Relaxed structures from a DFT study of an N vacancy near the interface of Si3N4 on the polar faces of GaN

They can include metastable forms and reference structures, such as a clean host or a free molecule. Learned potentials proposed many of the starting structures, and made any amorphous part.

A reaction's end (Ga75H22N145Si50, charge +2), relaxed in r2SCAN:
292
Lattice="11.4786 0 0 -0.4415 11.4701 0 -0.2932 -0.2245 23.9293" pbc="T T T"
H 7.224 10.409 0.004
N 10.091 1.231 0.373
N 0.075 6.603 0.537
N 6.701 2.072 0.641
N 1.734 0.461 0.679
N 0.806 3.481 0.678
N 9.197 4.433 0.661
N 6.225 5.068 0.81
N 3.115 5.779 0.808
N 2.184 8.841 0.817
N 10.565 9.664 0.752
N 4.303 11.037 0.807
N 4.075 2.693 0.904
N 8.352 7.426 0.915
N 5.289 8.101 0.897
N 7.399 10.479 0.994
Ga 8.69 2.538 1.141
Ga 0.404 1.656 1.288
Ga 2.672 4.037 1.281
Ga 10.192 7.859 1.34
Ga 0.879 10.206 1.333
Ga 9.233 10.974 1.306
Ga 3.393 0.927 1.437
Ga 11.021 4.831 1.367
Ga 4.783 6.302 1.421
Ga 1.822 7.003 1.36
Ga 6.476 0.287 1.477
Ga 7.93 5.647 1.494
Ga 7.017 8.661 1.549
Ga 3.915 9.303 1.534
Ga 5.733 3.412 1.725
N 8.745 2.499 3.156
N 0.359 1.728 3.261
N 2.597 3.987 3.289
N 10.994 4.808 3.282
N 1.717 7.08 3.329
N 10.14 7.854 3.292
N 0.838 10.14 3.304
N 9.225 10.938 3.27
N 6.532 0.237 3.39
N 3.47 0.95 3.383
N 7.91 5.58 3.397
N 4.836 6.325 3.384
N 7.016 8.632 3.449
N 3.919 9.366 3.43
N 5.699 3.306 3.556
Ga 10.091 1.245 3.938
Ga 0.841 3.498 3.942
Ga 9.23 4.263 3.946
Ga 1.683 0.45 3.984
Ga 7.04 1.993 4.039
Ga 3.877 2.737 4.041
Ga 3.039 5.782 3.957
Ga -0.031 6.587 3.992
Ga 8.386 7.371 4.025
Ga 2.123 8.859 4.015
Ga 10.556 9.658 3.955
Ga 7.464 10.44 4.006
Ga 6.146 5.112 4.107
Ga 5.245 8.094 4.071
Ga 4.335 11.165 4.064
N 1.693 0.458 5.942
N 10.096 1.234 5.903
N 0.827 3.504 5.902
N 9.226 4.264 5.896
N 3.033 5.795 5.922
N -0.058 6.576 5.933
N 10.541 9.654 5.91
N 7.457 10.422 5.946
N 7.024 1.984 5.965
N 3.904 2.744 5.977
N 6.134 5.056 6.012
N 8.358 7.356 5.954
N 5.236 8.1 5.994
N 2.131 8.875 5.955
N 4.349 11.166 5.994
Ga 6.564 0.202 6.621
Ga 3.448 0.968 6.628
Ga 0.384 1.735 6.603
Ga 8.784 2.494 6.597
Ga 5.677 3.252 6.604
Ga 2.579 4.024 6.602
Ga 10.995 4.779 6.566
Ga 7.916 5.561 6.575
Ga 4.781 6.31 6.62
Ga 1.721 7.077 6.58
Ga 10.123 7.882 6.592
Ga 7.014 8.629 6.584
Ga 3.896 9.373 6.611
Ga 0.815 10.152 6.619
Ga 9.226 10.919 6.592
N 8.768 2.493 8.538
N 5.671 3.234 8.547
N 11 4.783 8.518
N 7.896 5.563 8.502
N 1.724 7.083 8.52
N 10.119 7.904 8.537
N 7.002 8.626 8.519
N 3.895 9.356 8.545
N 6.55 0.19 8.568
N 3.449 0.966 8.575
N 0.392 1.725 8.576
N 2.58 4.015 8.553
N 4.787 6.288 8.555
N 0.823 10.149 8.583
N 9.22 10.91 8.551
Ga 9.218 4.297 9.129
Ga -0.048 6.595 9.128
Ga 8.345 7.356 9.12
Ga 5.237 8.082 9.145
Ga 10.094 1.223 9.195
Ga 6.997 1.976 9.194
Ga 3.901 2.75 9.222
Ga 0.836 3.509 9.237
Ga 6.136 5.017 9.156
Ga 3.013 5.795 9.205
Ga 2.136 8.854 9.216
Ga 7.451 10.395 9.19
Ga 4.318 11.137 9.181
Ga 1.71 0.443 9.281
Ga 10.551 9.679 9.275
N 9.202 4.331 11.049
N -0.059 6.626 11.047
N 8.347 7.374 11.032
N 10.068 1.235 11.134
N 6.144 4.978 11.105
N 5.244 8.038 11.079
N 4.276 11.086 11.116
N 6.993 1.95 11.161
N 3.898 2.752 11.178
N 0.828 3.517 11.235
N 3.003 5.789 11.15
N 2.145 8.825 11.172
N 7.43 10.387 11.155
N 1.724 0.426 11.268
N 10.556 9.738 11.308
Ga 10.963 4.86 11.648
Ga 6.475 0.143 11.721
Ga 8.775 2.555 11.695
Ga 7.874 5.616 11.705
Ga 4.797 6.239 11.705
Ga 10.094 7.892 11.724
Ga 6.997 8.58 11.702
Ga 3.93 9.272 11.749
Ga 5.673 3.213 11.78
Ga 1.674 7.044 11.809
Ga 3.498 0.961 11.861
Ga 0.352 1.704 11.854
Ga 2.601 4.041 11.932
Ga 9.126 10.992 11.863
Ga 0.929 10.098 11.998
H 0.214 1.502 13.394
H 3.826 1.132 13.463
N 8.929 2.937 13.55
N 6.077 -0.049 13.552
N 10.789 5.186 13.581
N 8.076 5.764 13.622
N 4.999 6.075 13.607
N 9.993 7.81 13.623
N 6.972 8.267 13.593
N 1.399 7.118 13.734
N 4.053 8.659 13.743
N 2.947 4.226 13.818
N 8.999 -0.018 13.933
N 5.565 3.116 13.873
H -0.017 4.524 13.996
N 1.576 9.815 13.956
H 6.537 3.35 14.11
Si 9.14 4.559 14.072
Si 8.394 7.404 14.133
H 4.267 9.599 14.115
Si -0.222 6.823 14.249
Si 5.486 7.585 14.189
H 0.427 2.648 14.436
Si 4.55 4.621 14.362
Si 2.381 8.324 14.473
H 9.3 10.954 14.472
Si 5.54 1.291 14.556
Si 6.936 11.153 14.622
Si 8.796 1.699 14.705
N 0.537 3.372 15.153
Si 0.903 10.595 15.246
N 7.215 1.35 15.279
Si 2.165 3.858 15.28
N 1.518 0.797 15.565
N 9.189 4.319 15.743
N 10.669 10.633 15.652
N 8.46 7.835 15.846
N 4.623 0.416 15.936
N 10.063 1.821 15.907
N 3.338 2.691 15.909
N 5.682 7.614 15.905
N 6.578 10.149 15.939
N -0.386 6.769 16.004
N 4.696 4.791 16.106
Si 10.595 3.443 16.159
N 2.796 8.022 16.172
Si -0.13 0.794 16.252
H 9.036 5.118 16.343
Si 3.008 1.132 16.368
N 1.95 5.216 16.408
Si 7.026 8.555 16.428
Si 9.803 7.566 16.867
Si 4.366 7.887 16.9
N 1.287 10.012 16.895
Si 5.247 10.823 16.915
Si 4.524 3.31 16.999
H 6.369 1.995 17.07
Si 0.499 5.734 17.136
Si 3.434 5.348 17.218
Si -0.365 10.184 17.266
N 11.066 4.194 17.603
Si 2.512 9.149 17.585
N 4.247 9.534 17.554
N 5.666 2.32 17.745
H 6.793 6.057 17.854
N 10.305 8.899 17.901
N -0.15 0.306 17.988
N 2.582 1.261 18.07
N 9.401 6.436 18.084
N 4.049 6.659 18.108
N 7.069 8.725 18.148
N 6.807 0.078 18.192
N 3.492 3.96 18.243
H 1.737 0.719 18.262
H 8.756 2.15 18.475
N 0.617 6.737 18.579
Si 7.93 6 18.784
Si 7.343 10.317 18.858
Si 2.687 2.694 19.012
Si 10.037 3.883 19.015
N 9.594 2.197 19.053
Si 5.902 1.241 19.153
N 8.339 4.424 19.304
Si 10.289 0.669 19.352
Si 10.575 6.508 19.353
N 2.137 8.832 19.35
N 8.949 10.638 19.444
Si 10.11 9.293 19.579
Si 6.492 8.091 19.709
Si 4.266 6.237 19.819
Si 1.615 7.245 19.928
N 4.88 -0.07 19.991
N 1.293 3.007 20.027
N 10.916 4.964 20.054
N 5.413 4.882 20.207
N 3.768 2.332 20.283
N 2.555 5.829 20.279
N 7.527 6.864 20.254
N 9.948 7.789 20.311
N 4.885 7.88 20.273
N 6.604 9.732 20.305
N 6.422 2.443 20.381
Si 7.127 4.038 20.42
N 0.013 9.971 20.466
Si 1.114 4.662 20.594
Si 1.734 9.99 20.619
Si 4.94 3.352 20.829
Si 4.767 9.674 20.79
Si 3.829 0.805 20.984
H -0.388 10.752 21.003
N 10.839 0.911 21.072
N 2.091 0.421 21.182
Si 0.857 1.777 21.205
Si 8.738 7.383 21.457
H 0.122 8.16 21.51
N 0.737 7.352 21.564
N 3.123 9.848 21.716
H 7.445 0.867 21.858
Si 7.243 10.033 21.904
N 8.245 0.264 22.078
N 7.418 4.394 22.136
H 2.021 0.176 22.191
N 0.769 4.752 22.299
N 8.261 8.758 22.31
Si 9.659 1.249 22.434
N 9.601 6.054 22.359
N 5.534 9.951 22.418
N 9.951 3.029 22.45
N 4.88 3.548 22.532
N 4.415 0.857 22.576
H 5.507 6.182 22.592
Si -0.113 6.206 22.659
Si 8.975 4.452 22.812
Si 0.216 3.247 22.888
Si 5.932 4.825 22.974
Si 4.124 10.674 23.008
Si 4.881 2.162 23.511
H 1.978 8.596 23.727
H 10.174 9.41 23.662
H 8.003 7.345 23.832
H 5.02 7.94 23.807

A reaction's end (Ga75H22N145Si50, charge +2), relaxed in r2SCAN:
292
Lattice="11.4786 0 0 -0.4415 11.4701 0 -0.2932 -0.2245 23.9293" pbc="T T T"
H 7.189 10.406 0.003
N 10.084 1.232 0.379
N 0.065 6.603 0.538
N 6.671 2.059 0.624
N 1.694 0.477 0.736
N 0.781 3.498 0.726
N 9.186 4.423 0.658
N 6.212 5.063 0.806
N 3.1 5.784 0.811
N 2.164 8.849 0.82
N 10.55 9.665 0.753
N 4.277 11.046 0.796
N 4.049 2.698 0.9
N 8.339 7.422 0.913
N 5.274 8.105 0.891
N 7.381 10.478 0.991
Ga 8.659 2.528 1.142
Ga 0.375 1.657 1.333
Ga 2.67 4.048 1.309
Ga 10.176 7.866 1.343
Ga 0.861 10.213 1.343
Ga 9.215 10.968 1.308
Ga 3.37 0.928 1.438
Ga 10.986 4.861 1.403
Ga 4.772 6.305 1.417
Ga 1.812 7.013 1.365
Ga 6.447 0.281 1.467
Ga 7.912 5.645 1.492
Ga 7.002 8.66 1.547
Ga 3.9 9.313 1.526
Ga 5.715 3.4 1.71
N 8.729 2.5 3.154
N 0.338 1.74 3.29
N 2.584 3.991 3.303
N 10.977 4.816 3.303
N 1.705 7.083 3.333
N 10.128 7.857 3.294
N 0.823 10.14 3.316
N 9.212 10.941 3.271
N 6.518 0.236 3.385
N 3.459 0.955 3.389
N 7.898 5.581 3.393
N 4.825 6.328 3.38
N 7.005 8.633 3.447
N 3.907 9.369 3.426
N 5.685 3.307 3.546
Ga 10.07 1.246 3.95
Ga 1.672 0.453 3.989
Ga 7.022 1.992 4.036
Ga 3.868 2.738 4.046
Ga 0.828 3.506 3.96
Ga 9.211 4.263 3.954
Ga 3.03 5.789 3.964
Ga -0.042 6.598 4.004
Ga 8.373 7.372 4.025
Ga 2.113 8.863 4.018
Ga 10.543 9.661 3.962
Ga 7.449 10.441 4.005
Ga 6.132 5.111 4.102
Ga 5.232 8.097 4.069
Ga 4.322 11.168 4.065
N 1.684 0.461 5.946
N 10.084 1.236 5.911
N 0.818 3.51 5.914
N 9.216 4.266 5.9
N 3.026 5.799 5.926
N -0.066 6.58 5.941
N 10.531 9.657 5.914
N 7.448 10.423 5.945
N 7.014 1.986 5.963
N 3.897 2.747 5.98
N 6.125 5.057 6.008
N 8.35 7.357 5.954
N 5.228 8.102 5.992
N 2.124 8.877 5.958
N 4.341 11.168 5.994
Ga 6.555 0.204 6.622
Ga 3.44 0.969 6.631
Ga 0.375 1.737 6.608
Ga 8.773 2.496 6.601
Ga 5.67 3.254 6.606
Ga 2.573 4.028 6.607
Ga 10.986 4.784 6.573
Ga 7.906 5.563 6.577
Ga 4.775 6.313 6.62
Ga 1.714 7.082 6.585
Ga 10.113 7.886 6.597
Ga 7.006 8.631 6.585
Ga 3.89 9.375 6.613
Ga 0.807 10.155 6.622
Ga 9.216 10.92 6.597
N 8.763 2.496 8.54
N 5.667 3.237 8.546
N 10.995 4.787 8.522
N 7.892 5.566 8.503
N 1.72 7.086 8.523
N 10.114 7.906 8.54
N 6.999 8.628 8.519
N 3.891 9.358 8.547
N 6.546 0.192 8.568
N 3.445 0.967 8.576
N 0.388 1.728 8.578
N 2.576 4.018 8.556
N 4.785 6.291 8.555
N 0.818 10.15 8.585
N 9.216 10.912 8.553
Ga 9.213 4.3 9.133
Ga -0.051 6.598 9.132
Ga 8.341 7.357 9.124
Ga 5.234 8.085 9.148
Ga 10.09 1.225 9.197
Ga 6.994 1.978 9.195
Ga 3.897 2.751 9.223
Ga 0.833 3.511 9.239
Ga 6.133 5.019 9.159
Ga 3.011 5.799 9.206
Ga 2.134 8.857 9.22
Ga 7.448 10.396 9.192
Ga 4.315 11.139 9.184
Ga 1.706 0.444 9.283
Ga 10.547 9.681 9.28
N 8.347 7.374 11.036
N 10.068 1.236 11.134
N 9.202 4.333 11.052
N 6.145 4.98 11.106
N 3.005 5.794 11.148
N -0.058 6.629 11.05
N 5.246 8.042 11.08
N 4.277 11.088 11.116
N 6.995 1.953 11.159
N 3.899 2.753 11.175
N 0.83 3.52 11.235
N 2.146 8.828 11.175
N 7.432 10.388 11.155
N 1.722 0.427 11.266
N 10.556 9.739 11.31
Ga 10.964 4.862 11.649
Ga 6.478 0.146 11.718
Ga 8.776 2.557 11.697
Ga 7.874 5.617 11.711
Ga 4.798 6.243 11.705
Ga 10.095 7.893 11.727
Ga 6.999 8.582 11.705
Ga 5.672 3.213 11.777
Ga 1.676 7.046 11.812
Ga 3.932 9.276 11.752
Ga 3.496 0.961 11.865
Ga 0.353 1.706 11.853
Ga 2.605 4.045 11.927
Ga 9.129 10.993 11.865
Ga 0.93 10.1 12.002
H 0.214 1.505 13.392
N 6.097 -0.036 13.55
H 3.8 1.123 13.454
N 8.942 2.936 13.551
N 10.796 5.187 13.581
N 8.083 5.763 13.628
N 5.011 6.08 13.604
N 10 7.81 13.627
N 6.981 8.269 13.597
N 1.406 7.115 13.737
N 4.059 8.662 13.746
N 2.958 4.241 13.808
N 9.018 -0.023 13.933
N 5.58 3.116 13.87
H -0.009 4.525 13.994
N 1.577 9.809 13.96
H 6.553 3.358 14.097
Si 9.149 4.559 14.075
Si 8.402 7.405 14.139
H 4.269 9.601 14.121
Si 5.492 7.589 14.19
Si -0.214 6.823 14.252
H 0.445 2.647 14.435
Si 4.563 4.626 14.358
Si 2.385 8.323 14.478
H 9.319 10.949 14.474
Si 5.58 1.301 14.563
Si 6.954 11.149 14.62
Si 8.822 1.695 14.706
N 0.553 3.376 15.147
N 7.243 1.348 15.282
Si 2.178 3.871 15.269
Si 0.91 10.592 15.251
N 1.528 0.797 15.541
N 9.206 4.316 15.745
N 10.68 10.63 15.669
N 4.647 0.428 15.918
N 10.086 1.817 15.908
N 3.363 2.71 15.883
N 5.685 7.617 15.906
N 8.469 7.837 15.852
N 6.586 10.147 15.935
N -0.376 6.769 16.008
N 4.714 4.802 16.1
Si 10.613 3.441 16.156
N 2.798 8.025 16.177
Si -0.106 0.793 16.264
Si 3.027 1.148 16.319
H 9.054 5.114 16.348
N 1.961 5.22 16.403
Si 7.032 8.554 16.43
Si 9.815 7.567 16.875
Si 4.37 7.898 16.902
N 1.3 10.027 16.905
Si 5.259 10.83 16.911
Si 4.545 3.315 16.991
H 6.405 2.015 17.076
Si 0.511 5.732 17.137
Si 3.449 5.357 17.207
Si -0.355 10.181 17.283
N 11.081 4.181 17.606
Si 2.514 9.151 17.603
N 4.251 9.544 17.553
N 5.694 2.332 17.745
H 6.801 6.045 17.841
N 10.322 8.892 17.922
N -0.147 0.302 18.001
N 2.634 1.304 18
N 9.409 6.422 18.077
N 4.053 6.665 18.109
N 7.069 8.717 18.15
N 6.832 0.079 18.181
N 3.507 3.971 18.228
H 2.024 0.582 18.354
H 8.738 2.144 18.499
N 0.621 6.72 18.588
Si 7.935 5.996 18.777
Si 7.344 10.306 18.861
Si 2.727 2.695 18.99
Si 10.041 3.868 19.012
N 9.585 2.183 19.064
Si 5.923 1.237 19.155
Si 10.274 0.646 19.339
N 8.352 4.423 19.304
Si 10.578 6.485 19.354
N 2.107 8.846 19.357
N 8.95 10.619 19.456
Si 10.114 9.27 19.61
Si 6.485 8.084 19.713
Si 4.271 6.233 19.819
Si 1.616 7.25 19.934
N 4.942 -0.061 19.995
N 1.321 2.984 20.044
N 10.927 4.937 20.061
N 5.425 4.878 20.205
N 3.8 2.333 20.258
N 2.554 5.817 20.279
N 7.516 6.849 20.25
N 9.933 7.75 20.308
N 4.88 7.876 20.28
N 6.608 9.72 20.309
N 6.448 2.441 20.384
Si 7.134 4.039 20.412
Si 1.123 4.645 20.589
N -0.03 9.889 20.575
Si 1.71 10.048 20.624
N 2.135 0.341 20.718
Si 4.959 3.343 20.824
Si 4.763 9.689 20.793
Si 3.797 0.777 20.916
Si 0.96 1.541 20.928
N 10.865 0.91 21.073
H -0.429 10.646 21.132
Si 8.725 7.37 21.454
H 0.161 8.174 21.53
N 0.736 7.331 21.571
N 3.121 9.847 21.706
H 7.487 0.872 21.818
Si 7.234 10.03 21.909
N 8.273 0.261 22.07
N 7.424 4.373 22.137
N 0.784 4.739 22.305
N 8.245 8.743 22.313
Si 9.685 1.225 22.449
N 9.601 6.039 22.361
N 5.525 9.995 22.421
H 1.081 2.142 22.461
N 9.999 3.018 22.454
N 4.872 3.547 22.524
N 4.301 0.866 22.552
H 5.527 6.175 22.584
Si -0.116 6.212 22.657
Si 8.972 4.453 22.816
Si 0.15 3.345 22.984
Si 5.932 4.813 22.971
Si 4.073 10.689 22.985
Si 4.826 2.151 23.486
H 1.956 8.611 23.729
H 10.167 9.41 23.663
H 7.991 7.352 23.83
H 5.005 7.948 23.801

A reaction's end (Ga75H22N145Si50, charge +2), relaxed in r2SCAN:
292
Lattice="11.4786 0 0 -0.4415 11.4701 0 -0.2932 -0.2245 23.9293" pbc="T T T"
N 10.098 1.222 0.371
N 0.074 6.594 0.529
N 6.687 2.061 0.62
N 0.809 3.471 0.66
N 9.198 4.42 0.652
N 10.562 9.656 0.74
N 1.72 0.461 0.783
N 6.223 5.064 0.8
N 3.116 5.775 0.803
N 2.182 8.839 0.804
N 4.287 11.042 0.796
N 4.067 2.694 0.899
N 8.345 7.418 0.903
N 5.285 8.1 0.883
N 7.392 10.468 0.983
Ga 8.675 2.533 1.119
Ga 0.319 1.717 1.325
Ga 2.665 4.038 1.274
Ga 11.02 4.829 1.347
Ga 1.818 6.99 1.346
Ga 10.182 7.838 1.324
Ga 9.22 10.966 1.293
Ga 4.786 6.297 1.409
Ga 0.854 10.119 1.377
Ga 6.476 0.28 1.456
Ga 3.473 0.942 1.481
Ga 7.929 5.637 1.48
Ga 7.013 8.651 1.54
Ga 3.92 9.302 1.52
Ga 5.737 3.407 1.704
N 8.742 2.492 3.143
N 0.357 1.72 3.261
N 2.593 3.983 3.283
N 10.993 4.801 3.268
N 1.714 7.081 3.318
N 10.139 7.851 3.28
N 0.834 10.143 3.305
N 9.222 10.933 3.259
N 6.526 0.233 3.375
N 3.46 0.946 3.391
N 7.909 5.575 3.384
N 4.835 6.322 3.373
N 7.013 8.627 3.44
N 3.915 9.364 3.418
N 5.695 3.301 3.538
Ga 10.076 1.237 3.938
Ga 0.839 3.505 3.945
Ga 9.227 4.259 3.935
Ga 3.039 5.782 3.949
Ga 1.677 0.449 4.005
Ga 7.035 1.989 4.03
Ga 3.878 2.746 4.043
Ga -0.034 6.582 3.983
Ga 8.382 7.365 4.017
Ga 2.129 8.849 4.016
Ga 10.541 9.649 3.957
Ga 7.457 10.435 3.998
Ga 6.145 5.107 4.096
Ga 5.243 8.088 4.064
Ga 4.34 11.156 4.066
N 1.689 0.456 5.944
N 10.094 1.231 5.896
N 0.825 3.502 5.897
N 9.224 4.262 5.884
N 3.031 5.794 5.913
N -0.059 6.573 5.923
N 8.357 7.354 5.944
N 2.129 8.874 5.949
N 10.539 9.652 5.903
N 7.455 10.42 5.936
N 7.021 1.982 5.955
N 3.903 2.742 5.971
N 6.132 5.053 6
N 5.234 8.099 5.984
N 4.347 11.165 5.988
Ga 6.564 0.201 6.619
Ga 3.449 0.967 6.631
Ga 0.379 1.736 6.607
Ga 8.781 2.494 6.592
Ga 5.677 3.251 6.601
Ga 2.578 4.024 6.601
Ga 10.991 4.779 6.562
Ga 7.914 5.558 6.569
Ga 4.78 6.308 6.615
Ga 1.718 7.074 6.577
Ga 10.12 7.878 6.588
Ga 7.012 8.627 6.58
Ga 3.896 9.37 6.611
Ga 0.811 10.147 6.622
Ga 9.222 10.916 6.591
N 8.767 2.494 8.529
N 5.67 3.235 8.539
N 2.579 4.016 8.547
N 10.999 4.784 8.51
N 7.895 5.563 8.494
N 4.787 6.288 8.547
N 1.723 7.083 8.513
N 10.118 7.904 8.529
N 7.001 8.627 8.512
N 3.894 9.356 8.54
N 9.219 10.91 8.545
N 6.549 0.19 8.561
N 3.448 0.965 8.57
N 0.39 1.726 8.57
N 0.821 10.147 8.578
Ga 9.217 4.298 9.127
Ga -0.049 6.595 9.126
Ga 8.344 7.355 9.117
Ga 5.237 8.082 9.144
Ga 10.092 1.223 9.194
Ga 6.997 1.977 9.192
Ga 3.9 2.75 9.222
Ga 0.835 3.51 9.237
Ga 6.136 5.018 9.155
Ga 3.013 5.797 9.203
Ga 2.136 8.853 9.217
Ga 7.45 10.395 9.19
Ga 4.318 11.137 9.183
Ga 1.708 0.442 9.28
Ga 10.549 9.679 9.278
N 9.204 4.334 11.043
N -0.057 6.629 11.042
N 8.347 7.375 11.026
N 10.067 1.237 11.128
N 6.145 4.98 11.101
N 3.005 5.794 11.143
N 5.245 8.041 11.073
N 4.277 11.089 11.112
N 6.995 1.955 11.153
N 3.899 2.753 11.17
N 0.83 3.521 11.229
N 2.146 8.827 11.168
N 7.43 10.391 11.151
N 1.719 0.425 11.254
N 10.555 9.739 11.303
Ga 10.964 4.863 11.648
Ga 6.475 0.15 11.72
Ga 8.776 2.559 11.694
Ga 7.875 5.619 11.707
Ga 4.798 6.242 11.705
Ga 10.094 7.893 11.723
Ga 6.998 8.583 11.7
Ga 0.353 1.706 11.849
Ga 5.671 3.213 11.778
Ga 1.676 7.046 11.81
Ga 3.93 9.276 11.75
Ga 3.49 0.96 11.865
Ga 2.605 4.044 11.928
Ga 9.127 10.995 11.867
Ga 0.93 10.1 12.001
H 3.757 1.114 13.446
H 0.218 1.506 13.387
N 8.939 2.942 13.545
N 6.093 -0.019 13.552
N 10.794 5.193 13.576
N 8.08 5.769 13.62
N 5.009 6.084 13.602
N 9.995 7.815 13.62
N 6.976 8.273 13.588
N 1.402 7.123 13.73
N 4.055 8.669 13.738
N 2.956 4.245 13.807
N 9.016 -0.016 13.928
N 5.577 3.12 13.87
N 1.573 9.817 13.949
H -0.012 4.53 13.995
H 6.549 3.364 14.095
Si 9.147 4.565 14.072
Si 8.397 7.411 14.135
H 4.265 9.607 14.117
Si -0.218 6.83 14.25
Si 5.488 7.595 14.188
H 0.444 2.654 14.437
Si 4.558 4.631 14.362
Si 2.381 8.331 14.476
H 9.318 10.958 14.473
Si 5.587 1.314 14.579
Si 6.953 11.158 14.62
Si 8.823 1.705 14.705
N 0.549 3.387 15.143
Si 0.905 10.6 15.242
N 7.247 1.358 15.286
Si 2.175 3.879 15.271
N 1.525 0.805 15.539
N 9.202 4.323 15.74
N 10.674 10.639 15.652
N 8.461 7.844 15.845
N 4.644 0.44 15.92
N 10.087 1.829 15.901
N 3.355 2.715 15.886
N 5.679 7.63 15.901
N 6.584 10.158 15.935
N -0.382 6.78 16.002
N 4.708 4.806 16.102
Si 10.611 3.452 16.157
N 2.794 8.037 16.171
Si -0.111 0.798 16.26
Si 3.018 1.155 16.331
H 9.045 5.117 16.345
N 1.958 5.234 16.398
Si 7.026 8.563 16.429
Si 9.807 7.575 16.87
Si 4.362 7.909 16.897
N 1.29 10.025 16.889
Si 5.253 10.84 16.914
Si 4.532 3.323 16.999
H 6.397 2.026 17.094
Si 0.509 5.749 17.136
Si 3.443 5.364 17.212
Si -0.364 10.187 17.269
N 4.244 9.555 17.549
N 11.079 4.202 17.6
Si 2.506 9.168 17.605
N 5.677 2.34 17.754
H 6.797 6.055 17.844
N 10.307 8.903 17.911
N -0.148 0.304 17.987
N 2.614 1.302 18.014
N 9.402 6.434 18.073
N 4.052 6.677 18.103
N 7.064 8.73 18.146
N 6.81 0.088 18.188
N 3.495 3.977 18.232
H 1.928 0.63 18.334
H 8.748 2.155 18.501
N 0.621 6.747 18.581
Si 7.932 6.003 18.778
Si 7.341 10.324 18.857
Si 2.695 2.703 18.999
Si 10.049 3.883 19.014
N 9.603 2.199 19.053
Si 5.896 1.245 19.165
Si 10.296 0.663 19.344
N 8.349 4.429 19.303
Si 10.577 6.505 19.346
N 2.102 8.882 19.362
N 8.945 10.638 19.443
Si 10.105 9.288 19.6
Si 6.484 8.097 19.708
Si 4.262 6.25 19.816
Si 1.613 7.282 19.936
N 4.91 -0.056 20.009
N 1.309 3.015 20.025
N 10.923 4.966 20.053
N 5.418 4.892 20.208
N 7.515 6.863 20.249
N 3.795 2.339 20.253
N 2.556 5.853 20.276
N 9.931 7.768 20.303
N 4.878 7.89 20.275
N 6.602 9.734 20.304
N 6.438 2.449 20.388
Si 7.132 4.043 20.411
Si 1.128 4.662 20.579
N -0.043 9.922 20.555
Si 1.689 10.102 20.632
Si 4.949 3.355 20.816
Si 4.752 9.694 20.786
N 2.093 0.392 20.851
Si 3.766 0.793 20.934
N 10.85 0.905 21.061
Si 0.937 1.677 21.141
H -0.443 10.721 21.061
Si 8.728 7.377 21.45
H 0.144 8.181 21.536
N 0.73 7.347 21.573
N 3.111 9.853 21.718
H 7.458 0.873 21.848
Si 7.237 10.037 21.899
N 8.255 0.269 22.078
N 7.421 4.388 22.134
N 0.778 4.736 22.29
N 8.248 8.752 22.314
Si 9.675 1.252 22.389
N 9.966 3.02 22.441
N 9.597 6.045 22.36
N 5.528 9.988 22.422
N 4.87 3.556 22.524
N 4.308 0.869 22.567
Si -0.114 6.192 22.635
H 5.515 6.187 22.591
Si 0.246 3.211 22.844
Si 8.982 4.442 22.798
Si 5.934 4.824 22.957
Si 4.087 10.688 22.974
Si 4.849 2.159 23.476
H 10.176 9.395 23.648
H 1.505 0.252 23.693
H 1.966 8.598 23.711
H 7.996 7.345 23.819
H 5.017 7.944 23.792
H 6.909 10.163 23.924
